Relaxed point defects in FeAlGa (I4mm)

Each is one defect in a periodic cell, named by the atoms that it adds and removes. Nearby atoms may have rearranged, and its site needn't be the most stable one. Unless it was free, the lattice is the bulk crystal's, which may come from another functional.

One Fe vacancy (Al20Fe19Ga20, net moment 1.5 μB), relaxed in r2SCAN:
59
Lattice="-3.0771 -3.0771 8.2371 -3.0444 9.1986 0 -9.2149 -3.0934 0" pbc="T T T"
Fe -3.069 -0.008 0
Fe -3.044 3.041 -0.001
Fe -9.215 3.067 0
Fe -6.13 3.053 0.002
Fe -9.191 6.114 -0.001
Fe -6.097 6.133 0.007
Fe -3.048 6.127 0.001
Ga -7.71 -1.578 1.274
Ga -4.616 -1.54 1.3
Ga -10.735 1.503 1.3
Ga -7.685 1.52 1.297
Ga -4.609 1.509 1.293
Ga -1.492 1.495 1.275
Ga -10.765 4.614 1.272
Ga -7.658 4.59 1.302
Ga -4.57 4.577 1.303
Ga -4.542 7.698 1.279
Al -9.21 -0.042 2.825
Al -6.159 -0.021 2.818
Al -3.053 0 2.808
Al -6.129 3.043 2.803
Al -3.044 3.038 2.815
Al -12.254 3.056 2.81
Al -9.215 3.058 2.814
Al -9.22 6.116 2.809
Al -6.104 6.133 2.78
Al -9.21 -3.086 2.932
Fe -4.61 -1.546 4.084
Fe -1.538 -1.538 4.118
Fe -10.733 1.511 4.118
Fe -7.67 1.512 4.116
Fe -4.6 1.517 4.114
Fe -10.728 4.577 4.149
Fe -7.66 4.587 4.082
Fe -4.583 4.59 4.083
Fe -10.751 -1.56 4.151
Fe -7.681 -1.557 4.153
Ga -6.129 6.114 5.348
Ga -6.131 -3.084 5.418
Ga -12.297 -0.001 5.425
Ga -9.208 -0.014 5.428
Ga -6.117 -0.033 5.427
Ga -3.081 -0.016 5.417
Ga -12.272 3.028 5.419
Ga -9.17 3.052 5.424
Ga -6.128 3.059 5.403
Ga -9.24 -3.11 5.482
Al -10.807 -4.683 6.947
Al -7.679 -1.555 6.936
Al -4.568 -1.589 6.949
Al -10.768 -1.539 6.936
Al -13.851 1.538 6.946
Al -10.724 1.518 6.945
Al -7.654 1.504 6.941
Al -4.601 1.527 6.937
Al -10.717 4.565 6.939
Al -7.621 4.614 6.949
Fe -12.289 -3.098 8.236
Fe -9.239 -3.105 8.223

One Ga vacancy (Al20Fe20Ga19, net moment 1.6 μB), relaxed in r2SCAN:
59
Lattice="-3.0771 -3.0771 8.2371 -3.0444 9.1986 0 -9.2149 -3.0934 0" pbc="T T T"
Fe -9.225 -0.03 0.013
Fe -6.139 3.074 0.018
Fe -9.188 6.11 0.028
Fe -6.156 -0.005 0.141
Fe -3.073 -0.003 0.062
Ga -10.741 4.559 1.213
Ga -7.705 -1.569 1.319
Ga -10.745 1.514 1.264
Ga -1.509 1.511 1.305
Ga -7.709 1.565 1.327
Ga -4.603 1.553 1.33
Ga -7.667 4.57 1.295
Ga -4.574 4.606 1.29
Ga -4.563 7.664 1.285
Ga -4.629 -1.565 1.374
Al -9.171 -3.15 2.85
Al -9.229 -0.001 2.816
Al -6.167 0.014 2.814
Al -3.081 -0.005 2.814
Al -12.227 3.053 2.819
Al -6.123 3.081 2.844
Al -3.05 3.064 2.834
Al -9.234 6.052 2.822
Al -6.115 6.112 2.826
Al -9.266 3.101 2.854
Fe -10.714 -1.606 4.121
Fe -7.707 -1.56 4.085
Fe -4.642 -1.561 4.111
Fe -1.528 -1.528 4.088
Fe -10.741 1.507 4.132
Fe -7.697 1.544 4.126
Fe -4.601 1.523 4.131
Fe -7.667 4.597 4.132
Fe -4.561 4.617 4.134
Fe -9.152 -3.15 5.417
Ga -6.24 -3.116 5.378
Ga -12.249 -0.062 5.434
Ga -9.216 -0.049 5.419
Ga -6.18 -0.029 5.413
Ga -3.06 -0.032 5.413
Ga -12.202 3.133 5.38
Ga -9.227 3.084 5.407
Ga -6.133 3.071 5.436
Ga -6.111 6.147 5.426
Al -10.677 -1.644 6.949
Al -4.645 -1.558 6.926
Al -13.76 1.531 6.884
Al -10.739 1.533 6.916
Al -7.703 1.518 6.925
Al -4.605 1.492 6.906
Al -7.699 4.623 6.914
Al -10.671 -4.553 6.95
Al -7.763 -1.63 6.964
Al -10.785 4.646 7.056
Fe -12.263 -0.048 8.174
Fe -6.164 -0.03 8.214
Fe -9.215 3.071 8.236
Fe -6.136 3.06 8.174
Fe -6.107 6.138 8.18

One Al vacancy (Al19Fe20Ga20, net moment 1.2 μB), relaxed in r2SCAN:
59
Lattice="-3.0771 -3.0771 8.2371 -3.0444 9.1986 0 -9.2149 -3.0934 0" pbc="T T T"
Fe -9.208 -0.035 0.005
Fe -6.153 -0.028 0.031
Fe -3.058 -0.014 0.006
Fe -3.056 3.043 0.008
Fe -9.205 3.054 0.003
Fe -9.2 6.119 0.008
Fe -6.107 6.133 0.006
Fe -3.047 6.14 0.019
Ga -4.604 -1.548 1.291
Ga -10.734 1.501 1.292
Ga -7.671 1.515 1.292
Ga -4.598 1.513 1.295
Ga -7.66 4.591 1.299
Ga -4.596 4.587 1.3
Ga -7.774 -1.648 1.379
Ga -1.472 1.472 1.35
Ga -10.782 4.636 1.353
Ga -4.48 7.761 1.384
Al -9.188 -0.01 2.823
Al -6.157 -0.035 2.801
Al -3.083 -0.028 2.816
Al -12.282 3.018 2.81
Al -9.201 3.05 2.804
Al -6.131 3.048 2.811
Al -3.056 3.05 2.804
Al -9.176 6.137 2.816
Al -6.103 6.141 2.806
Fe -10.733 -1.573 4.091
Fe -7.659 -1.534 4.136
Fe -4.609 -1.546 4.113
Fe -10.735 1.506 4.122
Fe -7.666 1.524 4.111
Fe -4.591 1.52 4.116
Fe -10.741 4.585 4.085
Fe -7.668 4.581 4.106
Fe -4.59 4.577 4.1
Fe -4.598 7.639 4.122
Ga -9.217 -3.097 5.261
Ga -6.13 -3.083 5.412
Ga -12.305 -0.004 5.435
Ga -9.195 -0.012 5.429
Ga -6.145 -0.026 5.416
Ga -3.077 -0.026 5.411
Ga -12.284 3.028 5.409
Ga -9.163 3.02 5.435
Ga -6.128 3.06 5.408
Ga -6.115 6.128 5.424
Al -10.719 -4.598 6.938
Al -10.735 -1.585 6.934
Al -7.704 -1.593 6.93
Al -4.619 -1.54 6.947
Al -10.737 1.517 6.945
Al -4.603 1.516 6.94
Al -10.747 4.59 6.936
Al -13.809 1.495 6.958
Al -7.645 1.513 6.959
Al -7.661 4.577 6.954
Fe -6.116 6.129 8.134
Fe -9.209 -0.029 8.232
